Relaxed structures from a DFT study of the aqueous equilibrium [Hf(OH)4(H2O)2] + HCO3⁻ + H⁺ ⇌ [Hf(CO3)(OH)2(H2O)3] + H2O; ligand, in any protonation state: carbonate

They can include metastable forms and fragments. Learned potentials proposed many of the starting structures.

A dissolved species (1 C, 8 H, 1 Hf and 8 O atoms, singlet), relaxed in B3LYP-D4 in a continuum of water:
18
pbc="F F F"
Hf 0.203 -0.206 -0.053
O 3.002 -2.866 0.071
C 2.103 -2.018 0.032
O 1.052 -2.002 0.827
O 2.068 -1.006 -0.817
O 0.894 1.149 -1.748
O -1.106 -1.111 -1.281
O 0.916 1.064 1.336
O -1.371 1.516 -0.266
O -1.314 -0.779 1.58
H 0.56 2.061 -1.757
H 1.852 1.195 -1.905
H -2.048 -1.024 -1.466
H 0.533 1.781 1.856
H -2.26 1.254 -0.555
H -1.495 2.09 0.507
H -1.357 -0.185 2.348
H -2.231 -0.912 1.289

A dissolved species (1 C, 8 H, 1 Hf and 8 O atoms, singlet), relaxed in B3LYP-D4 in a continuum of water:
18
pbc="F F F"
Hf 0.842 -0.524 -0.568
O -2.432 0.35 0.875
C -1.711 -0.491 1.443
O -0.574 -0.904 1.035
O -2.108 -1.058 2.595
O 0.241 -2.144 -1.576
O -0.953 0.733 -1.263
O 1.829 0.48 -1.995
O 1.168 1.37 0.777
O 2.417 -1.344 0.37
H -2.98 -0.705 2.846
H 0.246 -2.271 -2.534
H -0.783 1.655 -1.512
H -1.641 0.744 -0.535
H 1.476 1.163 -2.581
H 0.42 1.674 1.318
H 1.518 2.161 0.335
H 3.024 -0.89 0.971

A dissolved species (1 C, 6 H, 1 Hf and 7 O atoms, singlet), relaxed in B3LYP-D4 in a continuum of water:
15
pbc="F F F"
Hf -0.004 0.046 -0.062
O -0.673 -0.08 1.971
C -0.024 -1.207 2.219
O 0.638 -1.608 1.145
O -0.034 -1.799 3.3
O 1.49 1.364 -0.085
O -1.28 1.91 -0.036
O -1.484 -0.658 -1.191
O 1.286 -0.994 -1.606
H 1.805 1.936 -0.798
H -1.013 2.649 0.537
H -2.242 1.81 0.064
H -1.734 -0.463 -2.104
H 1.024 -1.883 -1.9
H 2.246 -1.023 -1.454

A dissolved species (1 C, 10 H, 1 Hf and 9 O atoms, singlet), relaxed in B3LYP-D4 in a continuum of water:
21
pbc="F F F"
Hf 0.651 -0.652 0.221
O -2.87 1.51 1.625
C -1.891 1.318 0.72
O -1.1 0.364 1.02
O -1.824 2.039 -0.292
O 1.736 -0.938 1.934
O 2.038 -1.137 -1.176
O 1.696 1.363 0.872
O 0.015 -2.53 0.73
O -1.047 -1.269 -1.385
O 0.416 1.107 -1.356
H 0.348 0.813 -2.278
H 2.583 -1.923 -1.034
H 2.446 1.238 1.475
H -1.558 -0.544 -1.781
H -0.673 -2.917 0.171
H 1.625 -1.819 2.319
H -0.713 -1.788 -2.135
H -3.433 2.25 1.336
H 1.995 1.944 0.154
H -0.44 1.573 -1.14

A dissolved species with 12 outer waters (1 C, 32 H, 1 Hf and 20 O atoms, singlet), relaxed in B3LYP-D4 in a continuum of water:
54
pbc="F F F"
Hf 0.549 -0.386 -0.589
O -3.009 0.179 -0.18
C -2.486 -0.794 0.408
O -1.265 -1.159 0.234
O -3.16 -1.543 1.265
O 0.757 -1.881 -1.883
O -1 0.639 -1.877
O 1.815 1.034 -1.37
O 0.038 1.248 0.964
O 1.867 -1.124 0.784
H -4.122 -1.234 1.405
H 1.584 -2.241 -2.263
H -0.76 1.444 -2.397
H -1.865 0.733 -1.406
H 1.429 1.704 -1.967
H -0.233 0.911 1.865
H 0.785 1.872 1.097
H 2.329 -0.53 1.42
O 3.771 -2.854 -0.038
H 3.076 -2.214 0.282
H 4.614 -2.478 0.257
O -5.624 -0.884 1.738
H -5.661 -0.539 2.662
H -5.789 -0.107 1.155
O -5.667 -0.032 4.37
H -4.912 0.539 4.586
H -6.445 0.497 4.605
O -5.565 1.144 -0.13
H -4.621 0.856 -0.166
H -5.541 2.046 0.225
O 1.595 0.928 -5.127
H 2.055 1.371 -5.856
H 2.314 0.56 -4.55
O 3.452 0.025 -3.334
H 2.929 0.356 -2.563
H 3.467 -0.949 -3.213
O 0.301 2.485 -3.311
H 0.156 3.399 -3.596
H 0.738 2.014 -4.068
O 3.184 0.579 2.557
H 2.618 0.686 3.336
H 3.017 1.383 2.011
O -0.724 0.179 3.293
H -0.344 0.597 4.079
H -0.304 -0.718 3.243
O 0.449 -2.254 2.851
H 0.986 -1.944 2.078
H 1.099 -2.545 3.508
O 3.319 -2.698 -2.703
H 3.569 -3.508 -3.172
H 3.589 -2.826 -1.755
O 2.49 2.534 0.769
H 2.767 3.44 0.568
H 2.391 2.06 -0.101

A dissolved species with 12 outer waters (1 C, 32 H, 1 Hf and 20 O atoms, singlet), relaxed in B3LYP-D4 in a continuum of water:
54
pbc="F F F"
Hf 0.228 -1.028 -0.442
O -3.1 -0.124 0.786
C -2.507 -1.105 1.288
O -1.293 -1.426 1.04
O -3.122 -1.905 2.154
O -0.521 -2.306 -1.815
O -1.329 0.417 -1.226
O 1.685 -0.263 -1.605
O 0.625 0.747 0.916
O 1.365 -2.425 0.556
H -4.064 -1.599 2.321
H -1.029 -2.021 -2.588
H -1.02 1.362 -1.363
H -2.09 0.427 -0.594
H 2.496 0.167 -1.266
H -0.177 1.167 1.358
H 1.091 1.509 0.48
H 2.096 -2.819 0.056
O -0.411 2.866 -1.661
H -0.29 2.927 -2.644
H 0.492 2.873 -1.274
O 3.169 0.373 2.234
H 3.152 -0.563 2.543
H 2.241 0.532 1.969
O 3.919 0.934 -0.328
H 3.817 0.656 0.619
H 4.87 0.99 -0.505
O -1.855 4.134 0.28
H -1.402 4.952 0.536
H -1.357 3.795 -0.502
O -5.63 -1.209 2.672
H -5.74 -0.985 3.61
H -5.886 -0.403 2.195
O -1.786 -4.494 -0.614
H -1.373 -3.729 -1.076
H -1.251 -4.577 0.204
O 1.089 0.287 -4.17
H 1.878 0.114 -4.704
H 1.355 0.087 -3.23
O -0.047 2.749 -4.348
H 0.421 1.873 -4.344
H 0.597 3.382 -4.699
O 2.669 -2.251 2.955
H 2.157 -2.356 2.112
H 3.376 -2.912 2.9
O 1.966 2.799 -0.265
H 2.803 2.282 -0.37
H 2.172 3.532 0.334
O -0.085 -4.495 1.646
H 0.501 -5.266 1.669
H 0.472 -3.764 1.277
O -1.511 1.953 1.931
H -2.209 1.359 1.592
H -1.616 2.78 1.398

A dissolved species with 12 outer waters (1 C, 32 H, 1 Hf and 20 O atoms, singlet), relaxed in B3LYP-D4 in a continuum of water:
54
pbc="F F F"
Hf -0.024 -0.387 1.069
O 2.454 -3.384 1.098
C 1.69 -2.41 1.109
O 0.796 -2.18 2.041
O 1.661 -1.468 0.186
O 0.864 1.067 -0.294
O -1.199 -1.354 -0.371
O 0.694 0.763 2.621
O -1.685 1.101 0.913
O -1.611 -1.117 2.53
H 0.684 2.059 -0.239
H 1.758 0.971 -0.737
H -2.16 -1.254 -0.296
H 0.596 0.459 3.534
H -2.091 1.298 0.029
H -1.777 1.921 1.468
H -2.49 -0.733 2.383
H -1.716 -2.112 2.541
O 3.189 0.937 -1.577
H 3.171 1.566 -2.314
H 3.135 0.039 -1.993
O 0.598 3.659 -0.117
H -0.334 3.934 -0.292
H 0.704 3.737 0.858
O 0.683 -1.815 -4.112
H 0.895 -1.456 -4.987
H 0.119 -1.127 -3.681
O -1.953 3.413 2.249
H -2.51 3.443 3.04
H -1.021 3.556 2.552
O -0.746 0.034 -2.635
H -0.916 -0.556 -1.848
H -0.016 0.592 -2.315
O -2.099 4.251 -0.444
H -2.355 3.42 -0.897
H -2.227 4.056 0.508
O 4.022 -3.92 -1.146
H 3.708 -3.207 -1.74
H 3.496 -3.757 -0.33
O 2.777 -1.648 -2.299
H 2.067 -1.743 -2.977
H 2.311 -1.666 -1.427
O 0.715 3.41 2.633
H 1.287 3.77 3.326
H 0.786 2.41 2.682
O -1.425 -3.789 2.481
H -0.481 -3.545 2.557
H -1.497 -4.006 1.52
O -2.665 1.707 -1.533
H -2.061 1.153 -2.085
H -3.565 1.421 -1.75
O -1.18 -4.065 -0.267
H -1.157 -3.078 -0.38
H -1.895 -4.371 -0.845

A dissolved species with 12 outer waters (1 C, 32 H, 1 Hf and 20 O atoms, singlet), relaxed in B3LYP-D4 in a continuum of water:
54
pbc="F F F"
Hf 0.161 0.49 -1.037
O 2.685 -2.312 -0.107
C 1.897 -1.392 -0.405
O 0.986 -0.919 0.418
O 1.866 -0.79 -1.56
O 0.957 1.273 -2.993
O -1.138 -0.7 -2.057
O 1.194 2.058 -0.148
O -1.299 2.151 -1.645
O -1.324 0.534 0.601
H 0.531 2.091 -3.294
H 1.953 1.42 -3.044
H -2.017 -0.425 -2.359
H 1.178 2.93 -0.57
H -2.217 1.779 -1.705
H -1.358 2.863 -0.948
H -1.199 0.704 1.567
H -2.157 -0.005 0.518
O -1.564 3.966 0.336
H -1.321 4.879 0.12
H -0.952 3.702 1.066
O -3.71 0.862 -1.725
H -4.551 1.316 -1.879
H -3.836 0.339 -0.908
O -1.362 0.822 3.303
H -2.089 1.423 3.528
H -1.762 -0.083 3.359
O 4.699 -2.807 -1.93
H 3.978 -2.639 -1.277
H 5.286 -3.438 -1.488
O -2.068 -2.933 -0.726
H -1.499 -3.043 0.069
H -1.637 -2.205 -1.238
O -0.533 -2.835 1.623
H 0.182 -3.483 1.816
H -0.03 -2.072 1.25
O 0.278 3.027 2.205
H 0.688 2.585 1.417
H -0.137 2.3 2.703
O -2.493 -1.65 3.07
H -2.812 -2.17 3.824
H -1.772 -2.187 2.651
O 1.914 -4.152 1.817
H 2.234 -3.504 1.143
H 2.018 -5.019 1.397
O 3.858 1.531 -0.305
H 2.896 1.729 -0.154
H 4.338 2.268 0.102
O 3.571 1.585 -3.017
H 3.786 1.608 -2.048
H 3.856 2.445 -3.364
O -3.544 -0.97 0.514
H -3.461 -1.194 1.465
H -3.151 -1.753 0.05
